Relaxed crystal structures

Th3As2N2 (C2/m), relaxed in r2SCAN:
{"group": "C2/m", "cell": {"a": 12.738, "b": 4.053, "c": 7.254, "beta": 122.36}, "sites": [["Th", "2a", 0, 0, 0], ["Th", "4i", 0.1921, 0, 0.746], ["As", "4i", 0.431, 0, 0.6554], ["N", "4i", 0.2048, 0, 0.0841]]}

Th3N4 (R-3m), relaxed in r2SCANh:
{"group": "R-3m", "cell": {"a": 3.867, "c": 27.466}, "sites": [["Th", "3a", 0, 0, 0], ["Th", "6c", 0, 0, 0.2218], ["N", "6c", 0, 0, 0.1325], ["N", "6c", 0, 0, 0.377]]}

ThAsN (P21/m), relaxed in r2SCAN:
{"group": "P2_1/m", "cell": {"a": 4.172, "b": 4.031, "c": 7.511, "beta": 97.15}, "sites": [["Th", "2e", 0.219, 0.25, 0.3472], ["As", "2e", 0.336, 0.25, 0.9418], ["N", "2e", 0.7489, 0.25, 0.4947]]}
